Relaxed structures: In0.5625Al0.1875Ga0.25As/In0.1875Al0.5Ga0.3125As0.25Sb0.75 on InP(001)

Each layer is strained to the substrate's lattice, and an alloy is one quasirandom cell.

Bulk In0.1875Al0.5Ga0.3125As0.25Sb0.75, strained in its (001) plane (8 Al, 4 As, 5 Ga, 3 In and 12 Sb atoms), relaxed in r2SCAN+rVV10:
32
Lattice="8.3226 0 0 0 8.3226 0 0 0 12.5911" pbc="T T T"
Al 4.137 0.084 0.624
Al 0.003 8.282 0.73
Al 4.056 4.112 0.752
Ga 0.093 4.21 0.85
As 2.103 4.244 2.252
Sb 6.226 4.225 2.272
Sb 2.102 8.247 2.288
Sb 6.206 8.251 2.277
Al 2.094 6.111 3.831
In 2.074 2.196 3.871
In 6.248 2.092 3.979
Ga 6.23 6.216 3.95
Sb 0.034 6.187 5.511
Sb 4.125 6.175 5.501
Sb 0.032 2.129 5.712
Sb 4.129 2.137 5.7
Ga 0.05 8.279 7.102
Al 4.126 8.266 7.079
Ga 0.013 4.201 7.281
Ga 4.154 4.213 7.261
As 6.231 4.237 8.62
Sb 6.244 8.242 8.618
Sb 2.095 0.009 8.723
As 2.101 4.159 8.698
Al 2.086 6.129 10.145
Al 2.167 2.201 10.237
Al 6.243 6.118 10.157
In 6.16 2.181 10.252
Sb 0.013 6.187 11.74
Sb 4.154 6.206 11.74
As 4.049 2.144 11.843
Sb 0.092 2.137 11.863

A superlattice of the two layers (16 Al, 29 As, 12 Ga, 20 In and 19 Sb atoms), relaxed in r2SCAN:
96
Lattice="8.3226 0 0 0 8.3226 0 0 0 36.6046" pbc="T T T"
Ga 4.182 4.183 0.787
In 8.292 4.216 0.805
In 0.002 8.254 0.8
In 4.151 8.284 0.817
As 2.188 4.198 2.209
As 6.126 4.087 2.283
As 6.243 0.081 2.381
As 2.072 8.281 2.366
In 2.115 2.127 3.807
Al 6.207 2.115 3.768
In 6.201 6.213 3.805
In 2.129 6.187 3.884
As 8.204 2.195 5.204
As 4.283 2.077 5.315
As 8.294 6.137 5.331
As 4.199 6.244 5.454
Al 4.211 0.025 6.728
In 8.254 0.033 6.716
Ga 4.214 4.134 6.716
Ga 8.259 4.138 6.707
As 2.075 4.139 7.959
As 2.18 0.014 8.062
As 6.236 4.148 8.158
As 6.121 0.004 8.266
In 2.119 2.113 9.578
Al 6.209 2.109 9.569
In 2.116 6.203 9.564
Ga 6.204 6.201 9.566
As 8.218 2.082 10.934
As 8.211 6.245 10.961
As 4.273 2.195 11.058
As 4.274 6.136 11.088
In 4.237 0.024 12.52
In 8.242 0.021 12.514
Ga 4.226 4.144 12.534
In 8.265 4.146 12.506
As 2.176 4.151 13.879
As 2.077 0.014 13.959
As 6.153 4.057 14.063
As 6.241 0.114 14.191
In 2.092 2.104 15.506
In 2.105 6.224 15.455
In 6.22 6.204 15.549
Al 6.222 2.128 15.589
As 8.248 2.127 17.015
As 0.033 6.222 17.035
As 4.232 2.111 17.055
As 4.128 6.238 17.089
Al 8.31 0.003 18.321
Al 4.172 0.011 18.373
Ga 0.058 4.185 18.424
Al 4.082 4.179 18.427
As 2.073 4.229 19.835
Sb 6.245 4.245 19.922
Sb 2.063 8.273 19.91
Sb 6.258 8.228 19.953
Al 2.064 6.108 21.407
In 2.071 2.212 21.482
In 6.257 2.094 21.595
Ga 6.266 6.21 21.609
Sb 0.061 6.182 23.14
Sb 4.109 6.174 23.074
Sb 0.037 2.136 23.319
Sb 4.13 2.14 23.292
Ga 0.06 8.285 24.697
Al 4.123 8.263 24.653
Ga 4.151 4.22 24.838
Ga 0.02 4.198 24.882
As 6.229 4.237 26.191
Sb 6.243 8.239 26.184
Sb 2.103 0.01 26.303
As 2.105 4.157 26.274
Al 2.087 6.125 27.706
Al 6.248 6.117 27.714
Al 2.167 2.204 27.798
In 6.167 2.179 27.813
Sb 0.015 6.187 29.29
Sb 4.158 6.198 29.278
Sb 0.1 2.138 29.423
As 4.049 2.153 29.38
Al 4.133 0.086 30.713
Al 4.057 4.11 30.878
Al 0.012 8.278 30.868
Ga 0.098 4.216 30.992
Sb 6.217 4.206 32.39
As 2.118 4.255 32.385
Sb 2.131 8.223 32.392
Sb 6.182 8.255 32.354
In 2.104 2.174 33.95
Al 2.13 6.119 33.973
Ga 6.181 6.231 34.014
In 6.229 2.062 34.082
Sb 8.314 6.226 35.504
Sb 0.047 2.078 35.737
Sb 4.16 6.149 35.66
Sb 4.124 2.157 35.809
